Relaxed point defects in Ca2SiO4 (Pnma)

Each is one defect in a periodic cell, named by the atoms that it adds and removes. Nearby atoms may have rearranged, and its site needn't be the most stable one. Unless it was free, the lattice is the bulk crystal's, which may come from another functional.

One interstitial O atom (Ca32O65Si16), relaxed in r2SCAN with the lattice free:
113
Lattice="-0.0192 6.737 10.17 -0.0194 -0.0224 20.355 11.2028 13.4695 10.1519" pbc="T T T"
O 0.438 1.702 3.57
Ca 3.135 5.049 5.015
O 1.808 3.752 6.574
Si 1.083 5.071 7.242
Ca 5.584 6.715 7.586
O 0.41 1.686 8.647
O 1.038 5.05 8.869
O 3.8 7.043 9.117
O 5.964 8.467 9.154
Si 4.538 8.253 9.903
Ca 3.134 5.007 10.125
O 7.408 10.462 11.182
O 4.588 8.26 11.508
O 1.795 3.741 11.672
O 1.803 6.368 11.663
Si 1.058 5.06 12.328
Ca 2.434 8.419 12.678
Ca 5.594 10.082 12.698
Ca 8.739 11.79 12.724
O 0.404 1.701 13.734
O 9.395 13.841 13.71
O 1.015 5.063 13.952
O 6.623 11.779 13.971
O 3.765 7.081 14.242
O 6.024 8.407 14.233
O 3.769 9.713 14.214
Si 4.502 8.401 14.887
Ca 3.123 5.006 15.227
Ca -0.002 6.755 15.248
Ca -0.006 0.021 15.266
Si 6.664 11.78 15.599
O 7.413 10.476 16.265
O 5.145 11.768 16.261
O 7.39 13.101 16.262
O 4.537 8.4 16.514
O 10.145 15.166 16.511
O 1.685 3.719 16.684
O 1.798 6.342 16.768
Si 1.019 5.039 17.408
Ca 2.424 8.422 17.741
Ca 5.539 6.663 17.794
Ca 5.599 10.078 17.776
Ca 8.728 11.787 17.83
Si 10.094 15.164 18.136
O 0.433 1.684 18.814
O 9.342 13.86 18.802
O 9.353 16.476 18.8
O 0.964 5.037 19.035
O 6.608 11.79 19.067
O 3.743 7.121 19.296
O 6.024 8.385 19.289
O 3.781 9.734 19.291
Si 4.508 8.416 19.954
Ca 3.095 5.111 20.293
Ca 11.168 13.46 20.305
Ca 11.178 16.839 20.312
Ca 0.003 3.354 20.353
Ca 8.041 15.153 20.38
Si 6.654 11.779 20.695
O 7.402 10.464 21.342
O 5.142 11.77 21.37
O 7.39 13.096 21.351
O 4.542 8.409 21.581
O 10.129 15.145 21.596
O 10.745 18.53 21.812
O 1.782 3.752 21.904
O 1.76 6.384 21.852
Si 1.033 5.067 22.527
Ca 2.42 8.423 22.839
Ca 5.6 10.073 22.866
Ca 8.742 11.768 22.898
Ca 5.602 13.407 22.948
Si 10.089 15.146 23.224
O 9.364 13.831 23.895
O 9.328 16.454 23.87
O 6.679 11.753 24.141
O 0.985 5.078 24.154
O 3.77 7.075 24.367
O 6.034 8.384 24.364
O 3.776 9.7 24.385
Si 4.518 8.38 25.032
Ca 11.114 16.868 25.379
Ca 8.031 15.145 25.461
Si 6.707 11.774 25.765
O 7.488 10.475 26.407
O 5.185 11.731 26.402
O 7.402 13.097 26.447
O 4.577 8.365 26.656
O 10.129 15.161 26.693
O 1.808 6.362 26.941
O 10.701 18.564 26.9
Ca 2.427 8.477 27.879
Ca 5.744 10.046 27.885
Ca 8.753 11.806 28.002
Si 10.111 15.161 28.32
O 3.673 10.308 28.758
O 9.381 13.845 28.988
O 9.37 16.467 28.99
O 6.664 11.757 29.235
O 3.494 9.57 30.03
Ca -0.015 6.725 30.498
Ca 8.038 15.134 30.533
Si 6.66 11.753 30.86
O 5.135 11.747 31.507
O 7.39 13.068 31.531
O 10.156 15.128 31.775
O 10.727 18.522 31.996
Ca 5.559 13.437 33.022
Si 10.11 15.133 33.4
O 9.358 16.442 34.05
Ca 8.045 15.116 35.598
Ca 11.15 16.845 35.58
O 10.746 18.532 37.094
